Relaxed surfaces of Zn2Mn3O8 (P4332)

Miller indices refer to the conventional cell with roughly a = 8.2 Å. A slab's termination, or an adsorbate's site, needn't be the most stable one. Unless it was free, the lattice is the bulk crystal's, which may come from another functional.

A (110) slab (24 Mn, 64 O and 16 Zn atoms), relaxed in r2SCAN:
104
Lattice="8.1707 0 0 -0.0058 11.553 0 0 0 25.8307" pbc="T T F"
O 7.316 0.031 7.374
O 7.061 2.873 7.372
O 7.342 5.777 7.391
O 7.036 8.677 7.39
Mn 7.168 4.314 8.437
Mn 7.19 7.228 8.416
Mn 7.21 10.14 8.438
Mn 7.193 1.453 8.477
O 5.289 4.465 8.626
O 5.289 7.036 8.59
O 0.921 7.421 8.586
O 0.92 9.988 8.616
O 5.298 1.315 8.744
O 0.874 4.188 8.688
O 5.328 10.272 8.68
O 0.915 1.581 8.754
Zn 1.753 5.798 8.843
Zn 4.454 8.66 8.835
Zn 1.857 0.005 9.002
Zn 4.36 2.891 9.003
O 7.27 2.92 9.877
Mn 5.163 5.771 9.943
O 7.042 5.786 9.903
Mn 1.047 8.685 9.939
O 7.338 8.672 9.901
O 7.111 11.536 9.877
Mn 1.012 2.905 10.012
Mn 5.201 11.551 10.009
O 2.858 3.066 10.094
O 3.22 5.788 10.086
O 2.99 8.669 10.083
O 3.355 11.395 10.094
O 4.973 7.144 11.229
O 1.237 7.307 11.223
O 1.288 10.103 11.249
O 4.923 4.359 11.262
Mn 3.105 7.228 11.435
Zn 0.05 0.011 11.525
O 5.283 1.178 11.524
O 0.931 1.729 11.529
Zn 6.168 2.894 11.529
O 1.138 4.243 11.456
Mn 3.099 4.348 11.457
Zn 8.164 5.873 11.522
Zn 6.214 8.582 11.519
Mn 3.11 10.111 11.454
O 5.075 10.217 11.455
O 3.031 5.84 12.626
O 3.185 8.62 12.617
O 2.943 3.139 12.809
O 3.266 11.316 12.808
Mn 1.063 2.916 12.916
Mn 5.149 11.542 12.911
O 7.357 3.146 13.016
O 7.03 11.317 13.013
O 7.264 5.84 13.206
O 7.113 8.621 13.204
Zn 2.09 0.016 14.297
O 5.016 1.174 14.3
O 1.202 1.728 14.303
Zn 4.128 2.889 14.297
Zn 2.127 5.876 14.311
Zn 4.08 8.586 14.304
O 0.988 4.242 14.37
Mn 7.196 4.347 14.372
Mn 7.19 7.231 14.392
Mn 7.187 10.112 14.368
O 5.223 10.218 14.371
O 5.372 4.354 14.579
O 5.323 7.149 14.602
O 0.883 7.312 14.603
O 0.838 10.109 14.582
O 7.447 3.077 15.739
O 7.074 5.791 15.743
O 7.309 8.665 15.743
O 6.937 11.386 15.731
Mn 5.101 0.003 15.817
Mn 1.122 2.905 15.821
O 3.03 2.921 15.946
O 3.256 5.786 15.932
Mn 5.138 5.774 15.888
Mn 1.082 8.688 15.888
O 2.958 8.675 15.921
O 3.178 11.541 15.954
Zn 0.28 0.002 16.82
Zn 5.938 2.903 16.825
Zn 0.365 5.799 16.991
Zn 5.842 8.665 16.988
O 5.012 1.319 17.077
O 1.208 1.583 17.079
O 1.259 4.198 17.135
O 4.965 10.275 17.144
O 5.021 4.484 17.22
O 5.01 7.037 17.241
O 1.22 7.413 17.231
O 1.198 9.982 17.221
Mn 3.111 1.45 17.348
Mn 3.138 4.331 17.387
Mn 3.115 7.225 17.415
Mn 3.082 10.142 17.387
O 3.229 2.877 18.423
O 3.265 8.68 18.433
O 2.994 0.033 18.452
O 2.951 5.781 18.465

A (110) slab (24 Mn, 64 O and 16 Zn atoms), relaxed in r2SCAN with the first 40 atoms held:
104
Lattice="8.1707 0 0 -0.0058 11.553 0 0 0 25.6484" pbc="T T F"
O 4.874 4.378 11.017
O 4.953 7.129 10.959
O 1.177 7.315 10.96
O 1.26 10.075 11.008
O 1.106 4.226 11.197
Mn 3.051 4.349 11.186
Zn 8.12 5.848 11.195
Mn 3.065 7.224 11.176
Zn 6.178 8.598 11.197
Mn 3.08 10.104 11.187
O 5.031 10.227 11.197
Zn 0.059 0.003 11.264
O 5.211 1.175 11.252
O 0.926 1.726 11.254
Zn 6.082 2.896 11.268
O 2.968 5.837 12.367
O 3.172 8.615 12.36
O 2.91 3.13 12.546
O 3.221 11.321 12.545
Mn 1.026 2.915 12.642
Mn 5.109 11.537 12.64
O 7.314 3.137 12.732
O 6.997 11.321 12.731
O 7.254 5.839 12.918
O 7.046 8.617 12.916
Zn 2.001 0.006 14.014
O 5.007 1.169 14.03
O 1.133 1.726 14.031
Zn 4.141 2.892 14.012
O 0.945 4.226 14.083
Mn 7.168 4.349 14.096
Zn 2.097 5.853 14.088
Mn 7.154 7.228 14.107
Zn 4.039 8.598 14.083
Mn 7.137 10.106 14.094
O 5.188 10.227 14.086
O 5.346 4.376 14.268
O 5.269 7.132 14.322
O 0.865 7.318 14.328
O 0.786 10.079 14.275
O 7.267 0.016 7.151
O 7.033 2.88 7.152
Mn 7.15 1.447 8.183
O 4.985 6.874 8.218
O 1.155 7.579 8.214
O 5.26 4.4 8.32
O 0.869 10.046 8.314
Mn 7.064 4.201 8.404
Mn 7.237 10.244 8.402
O 5.253 1.296 8.471
O 0.877 1.594 8.479
O 0.779 4.25 8.459
O 5.352 10.203 8.454
Zn 1.633 5.894 8.624
Zn 4.493 8.557 8.623
Zn 1.856 0.032 8.7
Zn 4.28 2.859 8.7
O 7.082 0.018 9.645
O 7.225 2.875 9.647
O 6.956 5.62 9.643
Mn 5.098 5.813 9.613
Mn 1.031 8.635 9.612
O 7.346 8.83 9.645
Mn 1.008 2.906 9.756
O 2.812 3.046 9.807
O 3.321 11.403 9.805
Mn 5.125 11.542 9.758
O 3.135 5.761 9.86
O 2.992 8.693 9.86
O 7.074 5.775 15.424
O 7.233 8.678 15.423
Mn 1.109 2.96 15.549
O 7.439 3.101 15.495
Mn 5.112 5.781 15.514
Mn 1.029 8.672 15.514
O 6.868 11.353 15.491
Mn 5.03 11.496 15.546
O 3.31 5.646 15.598
O 2.828 8.809 15.594
O 3.014 2.922 15.657
O 3.12 11.535 15.66
Zn 0.19 0.116 16.542
Zn 5.951 2.784 16.545
O 4.972 1.254 16.823
O 1.172 1.64 16.823
O 1.295 4.317 16.833
O 4.841 10.147 16.843
O 5.075 4.425 16.873
O 1.067 10.033 16.874
O 5.231 7.098 16.985
O 0.908 7.361 16.986
Mn 3.072 1.446 17.053
Mn 3.163 4.318 17.066
Mn 2.976 10.145 17.067
Zn 8.102 5.627 17.163
Zn 6.207 8.831 17.165
O 2.913 0.054 18.147
O 3.234 2.852 18.117
Mn 5.194 5.971 18.326
Mn 0.947 8.488 18.326
O 3.543 5.443 18.501
O 2.596 9.01 18.501
O 6.815 5.571 18.631
O 7.496 8.89 18.631
